Relaxed structures from a DFT study of an N vacancy near the interface of Si3N4 on the polar faces of GaN

They can include metastable forms and reference structures, such as a clean host or a free molecule. Learned potentials proposed many of the starting structures, and made any amorphous part.

A periodic cell (Ga75H21N145Si50, charge +2, net moment 1 μB), relaxed in r2SCAN:
291
Lattice="11.4786 0 0 -0.4415 11.4701 0 -0.2932 -0.2245 23.9293" pbc="T T T"
N 10.177 1.26 0.42
N 0.053 6.638 0.547
N 9.196 4.438 0.676
N 1.703 0.438 0.814
N 7.013 1.975 0.773
N 3.86 2.729 0.831
N 0.779 3.579 0.839
N 6.151 4.992 0.755
N 2.184 8.868 0.836
N 10.562 9.646 0.79
N 4.336 11.109 0.789
N 3.071 5.784 0.858
N 8.323 7.368 0.899
N 5.274 8.087 0.883
N 7.445 10.408 0.968
Ga 8.749 2.518 1.257
Ga 9.254 10.989 1.307
Ga 0.425 1.686 1.357
Ga 5.712 3.178 1.408
Ga 10.966 4.881 1.43
Ga 4.765 6.268 1.418
Ga 1.806 7.042 1.38
Ga 10.16 7.851 1.358
Ga 0.865 10.195 1.402
Ga 6.561 0.287 1.459
Ga 3.385 0.916 1.454
Ga 2.603 4.094 1.474
Ga 7.855 5.569 1.477
Ga 7.007 8.626 1.542
Ga 3.932 9.351 1.495
N 0.367 1.743 3.327
N 8.806 2.512 3.262
N 10.976 4.836 3.341
N 10.113 7.849 3.306
N 9.229 10.944 3.28
N 6.549 0.201 3.397
N 3.482 0.952 3.398
N 5.667 3.262 3.362
N 2.581 4.006 3.408
N 7.883 5.555 3.384
N 4.823 6.318 3.381
N 1.702 7.092 3.353
N 7.015 8.615 3.441
N 3.921 9.369 3.409
N 0.827 10.13 3.364
Ga 1.692 0.455 3.994
Ga 10.101 1.24 3.986
Ga 7.023 2.001 3.966
Ga 3.912 2.736 4.029
Ga 0.813 3.51 3.999
Ga 9.22 4.271 3.988
Ga 6.107 5.03 4.023
Ga 3.033 5.809 3.992
Ga -0.043 6.605 4.021
Ga 8.358 7.34 4.019
Ga 2.133 8.866 4.025
Ga 10.54 9.653 3.973
Ga 7.468 10.428 4.003
Ga 5.24 8.086 4.053
Ga 4.354 11.162 4.053
N 10.095 1.22 5.948
N 7.01 1.984 5.931
N 9.216 4.27 5.934
N 10.529 9.644 5.93
N 1.69 0.455 5.96
N 3.905 2.739 5.977
N 0.811 3.505 5.952
N 6.116 5.028 5.962
N 3.023 5.801 5.951
N -0.065 6.58 5.964
N 8.344 7.341 5.955
N 5.23 8.091 5.986
N 2.132 8.871 5.97
N 7.457 10.409 5.952
N 4.346 11.157 5.994
Ga 6.562 0.203 6.595
Ga 3.448 0.96 6.619
Ga 0.38 1.726 6.622
Ga 8.766 2.486 6.585
Ga 5.676 3.238 6.593
Ga 2.578 4.017 6.598
Ga 10.981 4.784 6.589
Ga 7.885 5.548 6.562
Ga 4.786 6.296 6.597
Ga 1.713 7.082 6.594
Ga 10.103 7.875 6.598
Ga 7.005 8.621 6.575
Ga 3.896 9.367 6.607
Ga 0.809 10.147 6.616
Ga 9.217 10.908 6.605
N 8.756 2.483 8.538
N 5.664 3.225 8.548
N 10.986 4.778 8.543
N 7.874 5.553 8.501
N 4.782 6.278 8.548
N 1.712 7.077 8.54
N 10.102 7.894 8.549
N 6.989 8.617 8.519
N 3.885 9.347 8.549
N 6.543 0.184 8.558
N 3.44 0.955 8.577
N 0.384 1.715 8.597
N 2.572 4.005 8.561
N 0.81 10.139 8.589
N 9.209 10.9 8.567
Ga 9.198 4.285 9.123
Ga -0.063 6.589 9.131
Ga 8.326 7.343 9.114
Ga 5.225 8.073 9.132
Ga 10.082 1.215 9.196
Ga 6.992 1.965 9.184
Ga 3.893 2.735 9.204
Ga 0.824 3.499 9.231
Ga 6.123 5.007 9.15
Ga 3.008 5.787 9.188
Ga 2.125 8.852 9.215
Ga 7.438 10.386 9.181
Ga 4.314 11.13 9.168
Ga 1.7 0.43 9.28
Ga 10.538 9.67 9.274
N 8.325 7.357 11.033
N 10.058 1.225 11.142
N 9.185 4.315 11.052
N 6.128 4.97 11.112
N -0.074 6.616 11.054
N 5.224 8.03 11.074
N 4.267 11.077 11.109
N 6.986 1.941 11.16
N 3.889 2.733 11.176
N 0.818 3.507 11.241
N 2.997 5.778 11.153
N 2.127 8.818 11.181
N 7.417 10.376 11.154
N 1.708 0.407 11.272
N 10.538 9.725 11.313
Ga 10.944 4.847 11.637
Ga 6.466 0.135 11.708
Ga 8.767 2.54 11.705
Ga 7.864 5.6 11.703
Ga 4.79 6.238 11.694
Ga 10.071 7.883 11.711
Ga 6.978 8.571 11.688
Ga 3.913 9.268 11.737
Ga 5.665 3.2 11.752
Ga 1.661 7.035 11.793
Ga 3.48 0.935 11.857
Ga 0.342 1.688 11.859
Ga 2.595 4.02 11.869
Ga 9.113 10.981 11.861
Ga 0.9 10.084 12.008
H 3.767 1.11 13.448
H 0.226 1.508 13.404
N 6.08 -0.037 13.543
N 8.933 2.916 13.566
N 10.766 5.167 13.575
N 8.046 5.737 13.632
N 4.968 6.088 13.612
N 9.966 7.783 13.611
N 6.941 8.252 13.581
N 1.402 7.058 13.728
N 4.016 8.663 13.746
N 2.973 4.232 13.829
N 8.999 -0.031 13.937
N 5.572 3.112 13.88
H -0.048 4.495 13.986
N 1.482 9.746 13.987
H 6.556 3.337 14.08
Si 9.127 4.539 14.083
Si 8.361 7.387 14.121
H 4.216 9.604 14.124
Si -0.243 6.8 14.224
Si 5.453 7.613 14.2
Si 4.615 4.624 14.38
H 0.45 2.606 14.478
Si 2.348 8.303 14.484
H 9.296 10.924 14.485
Si 5.583 1.292 14.559
Si 6.937 11.147 14.613
Si 8.825 1.676 14.726
N 0.532 3.373 15.155
N 7.231 1.344 15.282
Si 2.12 3.92 15.311
Si 0.77 10.463 15.306
N 1.454 0.665 15.59
N 10.532 10.556 15.656
N 3.284 2.729 15.848
N 9.194 4.302 15.757
N 8.412 7.831 15.824
N 4.618 0.457 15.902
N 10.088 1.797 15.95
N 5.642 7.65 15.919
N 6.541 10.157 15.93
N -0.399 6.782 15.971
N 4.721 4.795 16.101
Si 10.605 3.431 16.189
N 2.766 8.038 16.176
Si -0.19 0.66 16.343
Si 2.962 1.128 16.27
H 9.054 5.114 16.341
N 1.956 5.275 16.389
Si 7.002 8.575 16.434
Si 9.816 7.671 16.792
Si 4.318 7.957 16.906
N 1.051 9.802 16.934
Si 5.235 10.859 16.927
H 6.402 2.03 17.035
Si 4.526 3.311 16.98
Si 0.497 5.793 17.129
Si 3.455 5.393 17.203
Si 10.822 9.882 17.282
N 11.077 4.262 17.596
N 4.159 9.6 17.552
N 5.677 2.322 17.7
Si 2.393 9.146 17.651
N 2.534 1.349 17.926
H 6.845 6.122 17.881
N 11.176 0.088 18.015
N 9.437 6.62 18.099
N 4.048 6.708 18.101
N 6.884 0.108 18.177
N 3.477 3.981 18.174
N 7.105 8.776 18.152
H 1.955 0.614 18.315
H 8.937 2.17 18.455
N 0.662 6.878 18.513
Si 7.995 6.065 18.796
Si 2.649 2.727 18.942
Si 7.412 10.358 18.891
Si 5.948 1.272 19.146
N 9.736 2.238 19.088
Si 10.124 3.945 19.06
N 8.409 4.491 19.322
Si 10.651 6.666 19.321
Si 10.37 0.677 19.449
N 2 8.927 19.456
Si 6.517 8.151 19.717
N 8.991 10.676 19.671
Si 4.286 6.287 19.816
N 4.99 -0.051 19.957
N 1.28 3.05 19.963
N 10.987 5.103 20.031
Si 1.618 7.298 19.986
N 3.806 2.318 20.118
N 5.447 4.925 20.136
N 2.574 5.866 20.246
N 6.418 2.505 20.329
N 7.569 6.932 20.278
N 4.911 7.935 20.268
N 10.056 7.92 20.293
N 6.639 9.776 20.317
Si 7.145 4.064 20.405
N 2.129 0.32 20.519
Si 1.146 4.687 20.612
Si 4.911 3.386 20.733
Si 3.776 0.756 20.788
Si 9.867 9.537 20.754
Si 4.793 9.761 20.809
Si 1.704 10.084 20.774
N 10.98 0.991 21.144
Si 1.129 1.623 21.066
Si 8.835 7.368 21.384
N 0.003 9.923 21.36
N 0.79 7.346 21.613
H 0.356 8.269 21.706
N 3.192 9.895 21.742
Si 7.274 10.301 21.851
N 8.618 9.088 21.98
H -0.08 10.737 21.964
N 8.33 0.448 22.127
N 7.39 4.332 22.147
N 0.794 4.835 22.316
N 9.581 6.082 22.349
N 4.542 3.655 22.394
N 5.597 10.182 22.406
N 4.102 0.958 22.461
Si 9.815 1.346 22.506
N 1.696 2.318 22.537
N 10.144 3.097 22.512
H 7.554 0.969 22.559
H 5.525 6.136 22.553
Si -0.103 6.25 22.677
Si 8.981 4.427 22.838
Si 5.809 4.736 22.939
Si 3.453 2.426 23.043
Si 4.098 10.866 22.985
Si 0.41 3.373 23.054
H 1.95 8.64 23.744
H 10.26 9.415 23.699
H 7.993 7.142 23.813
H 4.993 7.901 23.792
H 6.918 10.111 23.915

A periodic cell (Ga75H21N145Si50, charge +3), relaxed in r2SCAN:
291
Lattice="11.4786 0 0 -0.4415 11.4701 0 -0.2932 -0.2245 23.9293" pbc="T T T"
N 10.177 1.259 0.422
N 0.052 6.639 0.546
N 9.195 4.436 0.674
N 6.15 4.994 0.748
N 7.012 1.976 0.773
N 3.861 2.73 0.829
N 0.776 3.581 0.841
N 2.186 8.871 0.829
N 10.562 9.649 0.784
N 4.336 11.11 0.791
N 1.703 0.452 0.871
N 3.067 5.785 0.899
N 8.321 7.37 0.893
N 5.274 8.089 0.876
N 7.446 10.409 0.967
Ga 8.748 2.521 1.26
Ga 9.253 10.989 1.31
Ga 0.402 1.704 1.37
Ga 5.715 3.183 1.409
Ga 10.96 4.886 1.431
Ga 4.784 6.275 1.416
Ga 1.788 7.056 1.386
Ga 10.154 7.854 1.356
Ga 0.859 10.181 1.401
Ga 6.565 0.287 1.462
Ga 3.41 0.922 1.464
Ga 2.594 4.074 1.478
Ga 7.856 5.572 1.474
Ga 7.009 8.629 1.54
Ga 3.934 9.352 1.497
N 0.367 1.747 3.332
N 8.807 2.515 3.26
N 10.976 4.84 3.341
N 10.115 7.854 3.302
N 9.231 10.947 3.279
N 6.55 0.205 3.397
N 3.483 0.956 3.402
N 5.668 3.265 3.36
N 2.582 4.013 3.407
N 7.883 5.559 3.379
N 4.821 6.321 3.374
N 1.704 7.096 3.351
N 7.015 8.618 3.437
N 3.922 9.373 3.407
N 0.829 10.137 3.358
Ga 1.693 0.461 4.002
Ga 10.098 1.243 3.992
Ga 7.025 2.004 3.97
Ga 3.916 2.742 4.033
Ga 0.81 3.517 4.005
Ga 9.219 4.275 3.989
Ga 6.111 5.034 4.023
Ga 3.034 5.815 3.998
Ga -0.046 6.609 4.022
Ga 8.359 7.344 4.019
Ga 2.137 8.872 4.027
Ga 10.538 9.657 3.974
Ga 7.47 10.431 4.005
Ga 5.243 8.092 4.053
Ga 4.359 11.164 4.057
N 10.098 1.226 5.949
N 7.013 1.99 5.93
N 9.219 4.276 5.932
N 3.025 5.807 5.95
N 10.534 9.65 5.928
N 1.692 0.46 5.962
N 3.907 2.745 5.976
N 0.815 3.511 5.953
N 6.117 5.034 5.958
N -0.062 6.585 5.961
N 8.347 7.347 5.952
N 5.231 8.097 5.982
N 2.133 8.878 5.968
N 7.459 10.414 5.95
N 4.348 11.163 5.995
Ga 6.566 0.209 6.597
Ga 3.451 0.967 6.623
Ga 0.382 1.732 6.627
Ga 8.769 2.493 6.588
Ga 5.679 3.245 6.594
Ga 2.58 4.024 6.602
Ga 10.982 4.79 6.591
Ga 7.888 5.554 6.562
Ga 4.789 6.302 6.599
Ga 1.714 7.088 6.597
Ga 10.105 7.881 6.599
Ga 7.008 8.626 6.575
Ga 3.899 9.372 6.608
Ga 0.811 10.153 6.622
Ga 9.22 10.913 6.607
N 8.759 2.489 8.538
N 5.666 3.232 8.546
N 10.991 4.784 8.543
N 7.879 5.56 8.499
N 4.787 6.285 8.545
N 1.715 7.086 8.538
N 10.106 7.902 8.548
N 6.993 8.623 8.516
N 3.888 9.354 8.548
N 6.547 0.19 8.558
N 3.444 0.965 8.579
N 0.388 1.722 8.6
N 2.576 4.014 8.56
N 0.814 10.149 8.593
N 9.213 10.907 8.566
Ga 9.202 4.291 9.123
Ga 6.127 5.014 9.149
Ga -0.059 6.596 9.131
Ga 8.329 7.35 9.113
Ga 5.23 8.08 9.132
Ga 10.085 1.222 9.198
Ga 6.995 1.972 9.185
Ga 3.897 2.747 9.21
Ga 0.83 3.507 9.237
Ga 3.013 5.796 9.19
Ga 2.129 8.859 9.216
Ga 7.443 10.392 9.178
Ga 4.318 11.138 9.165
Ga 1.706 0.44 9.284
Ga 10.541 9.677 9.275
N 8.33 7.365 11.033
N 10.064 1.232 11.143
N 9.19 4.321 11.052
N 6.134 4.978 11.106
N 3.003 5.79 11.146
N -0.07 6.623 11.054
N 5.23 8.038 11.073
N 7.424 10.381 11.149
N 4.27 11.086 11.108
N 6.989 1.947 11.16
N 3.893 2.749 11.18
N 0.824 3.515 11.243
N 2.131 8.828 11.182
N 1.72 0.421 11.284
N 10.543 9.734 11.316
Ga 10.95 4.853 11.637
Ga 6.474 0.139 11.7
Ga 8.771 2.546 11.704
Ga 7.868 5.606 11.695
Ga 4.796 6.244 11.692
Ga 10.077 7.89 11.707
Ga 6.982 8.579 11.688
Ga 3.918 9.274 11.734
Ga 3.496 0.955 11.844
Ga 5.673 3.211 11.761
Ga 1.668 7.041 11.787
Ga 0.345 1.701 11.864
Ga 2.596 4.04 11.898
Ga 9.116 10.99 11.862
Ga 0.905 10.095 12.003
H 0.22 1.502 13.405
N 6.073 -0.058 13.532
H 3.868 1.146 13.465
N 8.933 2.921 13.566
N 10.775 5.171 13.576
N 8.06 5.748 13.626
N 4.994 6.086 13.608
N 9.966 7.782 13.611
N 6.944 8.262 13.584
N 1.398 7.083 13.72
N 4.021 8.664 13.747
N 2.958 4.258 13.814
N 8.988 -0.026 13.937
N 5.567 3.119 13.863
H -0.038 4.498 13.988
N 1.487 9.755 13.991
H 6.543 3.338 14.096
Si 9.135 4.541 14.084
Si 8.36 7.397 14.124
H 4.226 9.604 14.123
Si -0.237 6.8 14.227
Si 5.459 7.611 14.198
Si 4.585 4.619 14.361
Si 5.521 1.283 14.516
H 0.444 2.596 14.476
Si 2.353 8.31 14.472
H 9.284 10.927 14.482
Si 6.925 11.15 14.611
Si 8.808 1.68 14.723
N 0.535 3.362 15.154
N 7.2 1.344 15.255
Si 2.135 3.901 15.279
Si 0.761 10.459 15.313
N 1.439 0.657 15.597
N 10.522 10.545 15.657
N 3.287 2.7 15.849
N 9.2 4.306 15.756
N 8.415 7.832 15.825
N 4.603 0.43 15.901
N 5.644 7.644 15.92
N 6.535 10.153 15.927
N 10.071 1.793 15.952
N -0.394 6.781 15.973
N 4.708 4.78 16.092
Si 10.608 3.424 16.184
N 2.77 8.037 16.173
Si -0.207 0.654 16.341
Si 2.944 1.12 16.285
H 9.062 5.117 16.343
N 1.958 5.262 16.383
Si 7.002 8.572 16.434
Si 9.819 7.665 16.794
Si 4.323 7.936 16.911
N 1.045 9.789 16.937
Si 5.234 10.856 16.922
H 6.379 2.005 17.026
Si 4.504 3.293 16.967
Si 0.501 5.781 17.127
Si 3.453 5.374 17.199
Si 10.814 9.875 17.284
N 4.147 9.588 17.544
N 11.078 4.253 17.597
N 5.647 2.284 17.691
Si 2.381 9.135 17.663
N 2.515 1.333 17.939
H 6.846 6.114 17.877
N 11.165 0.079 18.015
N 9.439 6.612 18.098
N 4.04 6.694 18.099
N 6.878 0.096 18.177
N 3.475 3.973 18.181
N 7.1 8.77 18.152
H 1.933 0.603 18.332
H 8.943 2.164 18.45
N 0.666 6.869 18.514
Si 7.996 6.058 18.792
Si 2.645 2.718 18.942
Si 7.409 10.348 18.894
Si 5.939 1.255 19.144
N 9.734 2.23 19.094
Si 10.125 3.937 19.061
N 8.411 4.484 19.322
Si 10.653 6.658 19.318
Si 10.365 0.667 19.449
N 2.001 8.917 19.462
Si 6.516 8.14 19.717
N 8.986 10.668 19.676
Si 4.284 6.276 19.813
N 4.985 -0.068 19.959
N 1.283 3.041 19.977
N 10.991 5.096 20.034
Si 1.618 7.288 19.989
N 3.804 2.304 20.118
N 5.448 4.919 20.137
N 6.413 2.5 20.314
N 2.575 5.858 20.254
N 7.568 6.922 20.277
N 4.908 7.926 20.264
N 10.057 7.909 20.294
N 6.635 9.766 20.319
Si 7.145 4.059 20.4
N 2.125 0.309 20.528
Si 1.15 4.681 20.613
Si 4.906 3.381 20.724
Si 3.772 0.745 20.789
Si 9.864 9.525 20.753
Si 4.792 9.746 20.814
Si 1.7 10.073 20.781
N 10.976 0.981 21.148
Si 1.124 1.612 21.068
Si 8.834 7.358 21.383
N -0.002 9.916 21.36
N 0.791 7.34 21.617
H 0.354 8.261 21.709
N 3.189 9.883 21.749
Si 7.274 10.29 21.851
H -0.095 10.749 21.934
N 8.616 9.077 21.981
N 8.328 0.44 22.132
N 7.389 4.32 22.144
N 0.801 4.829 22.322
N 9.581 6.073 22.348
N 4.539 3.649 22.389
N 5.597 10.171 22.41
N 4.101 0.949 22.463
Si 9.811 1.34 22.503
N 10.144 3.092 22.513
H 5.522 6.131 22.546
H 7.551 0.958 22.567
N 1.689 2.299 22.551
Si -0.105 6.245 22.675
Si 8.98 4.422 22.836
Si 5.81 4.731 22.93
Si 3.456 2.418 23.04
Si 4.101 10.857 22.985
Si 0.403 3.365 23.055
H 1.952 8.639 23.737
H 10.255 9.416 23.692
H 7.991 7.147 23.807
H 4.996 7.908 23.786
H 6.921 10.116 23.914

A periodic cell (Ga75H21N145Si50, net moment 1 μB), relaxed in r2SCAN:
291
Lattice="11.4786 0 0 -0.4415 11.4701 0 -0.2932 -0.2245 23.9293" pbc="T T T"
H 7.236 10.34 0.013
N 10.177 1.266 0.453
N 0.052 6.651 0.533
N 9.2 4.449 0.676
N 1.706 0.455 0.825
N 7.011 1.992 0.791
N 3.862 2.739 0.843
N 0.781 3.591 0.839
N 6.148 5.005 0.769
N 2.185 8.881 0.827
N 10.557 9.661 0.777
N 4.339 11.116 0.795
N 3.073 5.797 0.851
N 8.319 7.384 0.908
N 5.278 8.1 0.887
N 7.435 10.43 1
Ga 8.75 2.534 1.259
Ga 10.151 7.865 1.342
Ga 9.249 10.993 1.317
Ga 0.426 1.701 1.366
Ga 5.711 3.193 1.417
Ga 10.966 4.9 1.422
Ga 4.763 6.285 1.417
Ga 1.801 7.051 1.363
Ga 0.857 10.206 1.382
Ga 6.558 0.303 1.466
Ga 3.39 0.923 1.455
Ga 2.602 4.11 1.469
Ga 7.861 5.592 1.464
Ga 7.012 8.641 1.55
Ga 3.933 9.36 1.493
N 0.366 1.757 3.334
N 8.805 2.526 3.267
N 10.976 4.849 3.339
N 1.7 7.106 3.344
N 10.113 7.863 3.303
N 9.228 10.955 3.292
N 6.544 0.216 3.408
N 3.482 0.964 3.402
N 5.663 3.276 3.371
N 2.579 4.019 3.406
N 7.882 5.569 3.379
N 4.82 6.333 3.383
N 3.917 9.382 3.409
N 0.823 10.141 3.354
N 7.009 8.631 3.453
Ga 1.69 0.464 3.99
Ga 10.099 1.253 3.987
Ga 7.023 2.015 3.967
Ga 3.908 2.749 4.028
Ga 0.81 3.525 3.999
Ga 9.219 4.286 3.984
Ga 6.108 5.047 4.02
Ga 3.029 5.824 3.985
Ga -0.045 6.619 4.013
Ga 8.358 7.354 4.014
Ga 2.128 8.878 4.017
Ga 10.539 9.663 3.971
Ga 7.467 10.443 4.008
Ga 5.236 8.101 4.053
Ga 4.351 11.173 4.057
N 7.008 1.996 5.932
N 9.215 4.281 5.935
N 3.018 5.816 5.946
N 10.53 9.657 5.932
N 1.688 0.465 5.96
N 10.094 1.231 5.95
N 3.901 2.75 5.978
N 0.81 3.517 5.954
N 6.113 5.041 5.962
N -0.065 6.591 5.96
N 8.341 7.353 5.955
N 5.223 8.108 5.987
N 2.128 8.885 5.966
N 7.455 10.423 5.959
N 4.341 11.169 6.001
Ga 6.559 0.217 6.598
Ga 3.442 0.973 6.624
Ga 0.377 1.737 6.622
Ga 8.764 2.495 6.582
Ga 5.672 3.248 6.588
Ga 2.577 4.032 6.595
Ga 10.98 4.797 6.587
Ga 7.883 5.56 6.558
Ga 4.78 6.311 6.59
Ga 1.711 7.098 6.594
Ga 10.102 7.887 6.592
Ga 6.999 8.634 6.572
Ga 3.888 9.381 6.611
Ga 0.808 10.16 6.62
Ga 9.217 10.92 6.608
N 8.75 2.486 8.538
N 5.658 3.23 8.541
N 10.985 4.791 8.545
N 7.871 5.561 8.501
N 4.773 6.296 8.537
N 1.71 7.099 8.541
N 10.099 7.906 8.544
N 6.98 8.63 8.518
N 6.539 0.196 8.563
N 3.432 0.967 8.586
N 0.379 1.725 8.602
N 2.573 4.021 8.556
N 3.874 9.363 8.556
N 0.808 10.154 8.598
N 9.209 10.912 8.574
Ga 9.196 4.284 9.107
Ga 6.105 5.017 9.129
Ga -0.062 6.606 9.125
Ga 8.322 7.358 9.097
Ga 5.213 8.087 9.133
Ga 10.08 1.226 9.205
Ga 6.986 1.976 9.19
Ga 3.889 2.749 9.211
Ga 0.831 3.508 9.227
Ga 3.002 5.803 9.19
Ga 2.117 8.871 9.239
Ga 7.437 10.399 9.178
Ga 4.311 11.144 9.172
Ga 1.693 0.442 9.297
Ga 10.539 9.678 9.28
N 9.183 4.3 11.042
N 8.318 7.368 11.017
N 6.103 4.976 11.076
N 2.987 5.795 11.14
N -0.071 6.627 11.052
N 5.207 8.048 11.074
N 4.267 11.091 11.118
N 10.053 1.234 11.162
N 6.983 1.948 11.172
N 3.884 2.747 11.178
N 0.824 3.514 11.228
N 2.113 8.848 11.215
N 7.426 10.385 11.151
N 1.704 0.421 11.315
N 10.541 9.725 11.328
Ga 10.954 4.847 11.584
Ga 7.839 5.593 11.615
Ga 6.474 0.133 11.716
Ga 8.753 2.538 11.719
Ga 4.777 6.247 11.694
Ga 10.068 7.884 11.704
Ga 6.963 8.584 11.669
Ga 3.489 0.96 11.839
Ga 5.657 3.216 11.772
Ga 1.669 7.05 11.806
Ga 3.904 9.286 11.764
Ga 0.341 1.713 11.872
Ga 2.59 4.045 11.913
Ga 9.126 10.976 11.858
Ga 0.884 10.102 12.076
H 0.185 1.57 13.417
N 6.099 -0.117 13.54
H 3.98 1.161 13.515
N 10.776 5.15 13.528
N 8.025 5.696 13.522
N 8.924 2.922 13.627
N 4.968 6.097 13.598
N 9.935 7.745 13.612
N 6.917 8.253 13.557
N 1.39 7.105 13.735
N 5.571 3.137 13.825
N 2.945 4.234 13.794
N 3.977 8.689 13.774
H -0.03 4.487 13.944
N 9.024 -0.035 14.005
Si 9.148 4.563 13.972
Si 8.302 7.337 14.029
H 6.544 3.345 14.067
N 1.386 9.77 14.131
Si -0.227 6.79 14.191
Si 5.422 7.61 14.19
H 4.204 9.621 14.156
Si 4.561 4.615 14.327
Si 5.45 1.223 14.492
H 0.411 2.622 14.489
Si 2.308 8.338 14.538
H 9.283 10.903 14.551
Si 6.931 11.128 14.64
Si 8.792 1.65 14.756
N 0.526 3.402 15.151
N 7.183 1.329 15.255
Si 2.176 3.868 15.257
Si 0.703 10.487 15.477
N 1.358 0.716 15.635
N 3.307 2.645 15.834
N 9.225 4.64 15.765
N 8.315 7.49 15.77
N 4.6 0.353 15.911
N -0.394 6.562 15.92
N 5.625 7.628 15.902
N 6.611 10.087 15.934
N 10.017 1.884 16.01
H 8.356 4.237 16.131
N 4.732 4.736 16.067
N 10.505 10.543 16.096
Si 10.641 3.481 16.195
N 2.745 8.053 16.226
Si 2.938 1.087 16.302
N 2.016 5.224 16.394
Si 9.463 6.441 16.422
Si 7.041 8.471 16.436
Si -0.225 0.765 16.495
Si 4.515 3.238 16.943
Si 4.33 7.913 16.911
Si 5.269 10.8 16.927
H 6.386 1.945 17
Si 0.588 5.757 17.136
N 1.225 9.991 17.094
Si 3.515 5.334 17.202
N 11.085 4.226 17.628
N 4.247 9.534 17.595
N 5.697 2.287 17.68
Si 2.504 9.154 17.705
Si -0.351 10.205 17.754
H 6.812 6.049 17.907
N 2.631 1.309 17.97
N 9.379 6.47 18.079
N 4.085 6.661 18.097
N 7.149 8.731 18.145
N 6.877 0.075 18.159
N -0.078 0.472 18.209
N 3.526 3.943 18.181
H 2.119 0.574 18.433
N 0.649 6.862 18.496
Si 2.676 2.711 18.948
Si 7.934 6.023 18.864
Si 7.43 10.341 18.865
Si 5.949 1.249 19.126
Si 10.091 3.941 19.094
N 9.631 2.282 19.219
H 8.621 2.267 19.284
Si 10.617 6.62 19.264
N 8.375 4.461 19.371
Si 10.354 0.776 19.542
N 2.095 8.877 19.455
N 9.015 10.719 19.544
Si 6.535 8.139 19.726
Si 4.294 6.287 19.824
Si 10.316 9.482 19.804
N 5.007 -0.052 19.964
N 1.289 3.036 19.964
N 10.985 5.094 20.025
Si 1.613 7.281 19.978
N 3.802 2.322 20.158
N 5.447 4.918 20.161
N 2.57 5.858 20.246
N 9.963 7.883 20.195
N 6.419 2.489 20.329
N 7.557 6.908 20.289
N 4.925 7.929 20.269
N 6.679 9.764 20.309
N 2.178 0.322 20.55
Si 7.121 4.061 20.454
Si 1.142 4.672 20.61
Si 1.77 10.078 20.742
Si 3.812 0.762 20.816
Si 4.909 3.381 20.751
Si 4.833 9.762 20.824
N 0.041 9.895 21.02
Si 1.16 1.611 21.083
N 11.016 0.961 21.215
Si 8.795 7.455 21.437
H -0.274 10.726 21.524
N 0.735 7.36 21.572
H 0.257 8.269 21.598
N 3.215 9.889 21.746
Si 7.33 10.149 21.901
N 8.39 0.352 22.13
N 7.383 4.324 22.177
N 0.789 4.84 22.31
N 9.586 6.079 22.326
N 8.329 8.835 22.281
N 4.55 3.657 22.411
N 5.605 10.184 22.407
H 7.579 0.873 22.486
N 4.13 0.963 22.486
Si 9.825 1.306 22.549
N 1.714 2.331 22.547
N 10.141 3.081 22.523
H 5.519 6.139 22.562
Si -0.133 6.252 22.651
Si 8.992 4.444 22.833
Si 5.808 4.745 22.956
Si 4.125 10.861 22.988
Si 3.463 2.428 23.055
Si 0.408 3.375 23.051
H 1.955 8.655 23.736
H 10.19 9.42 23.684
H 7.975 7.287 23.825
H 5.014 7.922 23.796
